Relaxed crystal structures

Ca6NbO8 (Fm-3m), relaxed in r2SCAN:
{"group": "Fm-3m", "cell": {"a": 9.494}, "sites": [["Ca", "24d", 0, 0.25, 0.25], ["Nb", "4a", 0, 0, 0], ["O", "8c", 0.25, 0.25, 0.25], ["O", "24e", 0.2199, 0, 0]]}

CaNb16O40 (I4/mmm), relaxed in r2SCAN:
{"group": "I4/mmm", "cell": {"a": 20.331, "c": 3.855}, "sites": [["Ca", "2b", 0, 0, 0.5], ["Nb", "8i", 0.1365, 0, 0], ["Nb", "16l", 0.136, 0.268, 0], ["Nb", "8i", 0.4018, 0, 0], ["O", "8j", 0.3683, 0.5, 0], ["O", "16l", 0.3505, 0.2108, 0], ["O", "8j", 0.0665, 0.5, 0], ["O", "8h", 0.0654, 0.0654, 0], ["O", "8h", 0.2058, 0.2058, 0], ["O", "16l", 0.0693, 0.209, 0], ["O", "16l", 0.0687, 0.3474, 0]]}

Nb12O29 (C2/m), relaxed in r2SCAN:
{"group": "C2/m", "cell": {"a": 20.845, "b": 3.812, "c": 15.786, "beta": 113.1}, "sites": [["Nb", "4i", 0.0669, 0, 0.1016], ["Nb", "4i", 0.6989, 0, 0.0998], ["Nb", "4i", 0.8809, 0, 0.0968], ["Nb", "4i", 0.1447, 0, 0.371], ["Nb", "4i", 0.7772, 0, 0.3676], ["Nb", "4i", 0.9614, 0, 0.3695], ["O", "4i", 0.5869, 0, 0.087], ["O", "4i", 0.1659, 0, 0.0729], ["O", "4i", 0.3664, 0, 0.0563], ["O", "4i", 0.6664, 0, 0.3604], ["O", "4i", 0.249, 0, 0.3586], ["O", "4i", 0.4547, 0, 0.3508], ["O", "4i", 0.969, 0, 0.0615], ["O", "4i", 0.7816, 0, 0.0837], ["O", "4i", 0.0992, 0, 0.2235], ["O", "4i", 0.7296, 0, 0.2224], ["O", "4i", 0.9229, 0, 0.2169], ["O", "4i", 0.0567, 0, 0.3672], ["O", "4i", 0.8623, 0, 0.3615], ["O", "4i", 0.1895, 0, 0.5013], ["O", "2c", 0, 0, 0.5]]}

Nb7O17 (P-4m2), relaxed in r2SCAN:
{"group": "P-4m2", "cell": {"a": 3.852, "c": 22.227}, "sites": [["Nb", "1a", 0, 0, 0], ["Nb", "2g", 0, 0.5, 0.1214], ["Nb", "2g", 0, 0.5, 0.293], ["Nb", "2f", 0.5, 0.5, 0.4145], ["O", "2g", 0, 0.5, 0.0183], ["O", "2e", 0, 0, 0.0927], ["O", "2f", 0.5, 0.5, 0.1149], ["O", "2g", 0, 0.5, 0.2044], ["O", "2e", 0, 0, 0.2885], ["O", "2f", 0.5, 0.5, 0.315], ["O", "2g", 0, 0.5, 0.3895], ["O", "2g", 0, 0.5, 0.5868], ["O", "1c", 0.5, 0.5, 0.5]]}

CaNb18O45 (C2/m), relaxed in r2SCAN:
{"group": "C2/m", "cell": {"a": 12.965, "b": 11.515, "c": 11.798, "beta": 90.68}, "sites": [["Ca", "2a", 0, 0, 0], ["Nb", "8j", 0.1451, 0.1662, 0.1841], ["Nb", "8j", 0.146, 0.1669, 0.5156], ["Nb", "8j", 0.1499, 0.1666, 0.8438], ["Nb", "4i", 0.6439, 0, 0.1845], ["Nb", "4i", 0.6461, 0, 0.5186], ["Nb", "4i", 0.6476, 0, 0.8521], ["O", "8j", -0.0013, 0.1426, 0.1665], ["O", "4h", 0, 0.1655, 0.5], ["O", "4i", 0.4982, 0, 0.1663], ["O", "2d", 0, 0.5, 0.5], ["O", "8j", 0.1382, 0.1531, 1.0008], ["O", "8j", 0.1478, 0.1696, 0.3366], ["O", "8j", 0.1481, 0.1704, 0.6712], ["O", "4i", 0.649, 0, 0.004], ["O", "4i", 0.648, 0, 0.3363], ["O", "4i", 0.6497, 0, 0.6713], ["O", "8j", 0.3134, 0.1676, 0.161], ["O", "8j", 0.3151, 0.1663, 0.4989], ["O", "8j", 0.3183, 0.1678, 0.8362], ["O", "4i", 0.8113, 0, 0.1697], ["O", "4i", 0.8161, 0, 0.4981], ["O", "4i", 0.8151, 0, 0.8308]]}

Nb7O17 (C2/c), relaxed in r2SCAN:
{"group": "C2/c", "cell": {"a": 42.921, "b": 4.877, "c": 5.567, "beta": 96.63}, "sites": [["Nb", "4c", 0.25, 0.25, 0], ["Nb", "8f", 0.1865, 0.2474, 0.2614], ["Nb", "8f", 0.1046, 0.242, 0.0545], ["Nb", "8f", 0.0407, 0.2581, 0.366], ["O", "8f", 0.234, 0.572, 0.7833], ["O", "8f", 0.2079, 0.0618, 0.9586], ["O", "8f", 0.1791, 0.5511, 0.0287], ["O", "8f", 0.1459, 0.1044, 0.1678], ["O", "8f", 0.1138, 0.5537, 0.3021], ["O", "8f", 0.0856, 0.07, 0.3753], ["O", "8f", 0.06, 0.4297, 0.0445], ["O", "8f", 0.0319, 0.9449, 0.1197], ["O", "4e", 0, 0.3955, 0.25]]}
